Relaxed point defects in MnAlSi (I4mm)

Each is one defect in a periodic cell, named by the atoms that it adds and removes. Nearby atoms may have rearranged, and its site needn't be the most stable one. Unless it was free, the lattice is the bulk crystal's, which may come from another functional.

One Si vacancy (Al32Mn32Si31, net moment 4 μB), relaxed in r2SCAN:
95
Lattice="-5.9969 -5.9969 -7.9249 -5.9969 5.9969 -7.9249 5.9969 5.9969 -7.9249" pbc="T T T"
Mn -4.489 4.489 -19.789
Si -5.997 3.021 -18.644
Si -3.011 3.011 -18.624
Si -3.021 5.997 -18.644
Al -7.488 1.508 -17.178
Al -4.506 1.508 -17.178
Al -1.504 1.504 -17.172
Al -1.508 4.506 -17.178
Al -4.571 4.571 -17.198
Al -1.508 7.488 -17.178
Mn -8.99 0 -15.807
Mn -5.997 0 -15.807
Mn -3.004 0 -15.807
Mn 0 0 -15.804
Mn -5.997 3.005 -15.806
Mn -3.008 3.008 -15.816
Mn 0 3.004 -15.807
Mn -3.005 5.997 -15.806
Mn 0 5.997 -15.807
Mn 0 8.99 -15.807
Si -7.496 1.506 -14.689
Si -4.498 1.506 -14.689
Si -1.497 1.497 -14.68
Si -4.498 4.498 -14.674
Si -1.506 4.498 -14.689
Si -1.506 7.496 -14.689
Al -8.982 0 -13.223
Al -5.997 0 -13.214
Al -3.012 0 -13.223
Al -5.997 2.999 -13.202
Al -3.022 3.022 -13.222
Al 0 3.012 -13.223
Al -2.999 5.997 -13.202
Al 0 5.997 -13.214
Al 0 8.982 -13.223
Al 0 0 -13.135
Mn -1.508 -1.508 -11.864
Mn -1.508 1.508 -11.864
Mn 1.508 1.508 -11.864
Mn -7.504 -1.499 -11.842
Mn -4.49 -1.499 -11.842
Mn -7.504 1.499 -11.842
Mn -4.49 1.499 -11.842
Mn -4.494 4.494 -11.828
Mn -1.499 4.49 -11.842
Mn 1.499 4.49 -11.842
Mn -1.499 7.504 -11.842
Mn 1.499 7.504 -11.842
Si -5.997 -2.997 -10.708
Si -2.986 -2.986 -10.7
Si -5.997 0 -10.72
Si -2.976 0 -10.719
Si -5.997 2.997 -10.708
Si -2.986 2.986 -10.7
Si 0 2.976 -10.719
Si 2.986 2.986 -10.7
Si -2.997 5.997 -10.708
Si 0 5.997 -10.72
Si 2.997 5.997 -10.708
Al -4.489 -1.491 -9.253
Al -1.426 -1.426 -9.274
Al -1.426 1.426 -9.274
Al 1.426 1.426 -9.274
Al -4.489 1.491 -9.253
Al -1.491 4.489 -9.253
Al 1.491 4.489 -9.253
Al -4.493 -4.493 -9.247
Al -4.493 4.493 -9.247
Al 4.493 4.493 -9.247
Mn -2.989 -2.989 -7.891
Mn -2.992 0 -7.881
Mn -2.989 2.989 -7.891
Mn 0 2.992 -7.881
Mn 2.989 2.989 -7.891
Mn 0 0 -7.759
Si -4.5 -4.5 -6.755
Si -4.491 -1.499 -6.765
Si -4.491 1.499 -6.765
Si -4.5 4.5 -6.755
Si -1.499 4.491 -6.765
Si 1.499 4.491 -6.765
Si 4.5 4.5 -6.755
Si -1.499 -1.499 -6.749
Si -1.499 1.499 -6.749
Si 1.499 1.499 -6.749
Al -2.975 -2.975 -5.297
Al -2.998 0 -5.277
Al 0 0 -5.267
Al -2.975 2.975 -5.297
Al 0 2.998 -5.277
Al 2.975 2.975 -5.297
Mn -1.503 -1.503 -3.903
Mn -1.503 1.503 -3.903
Mn 1.503 1.503 -3.903
Si 0 0 -2.777
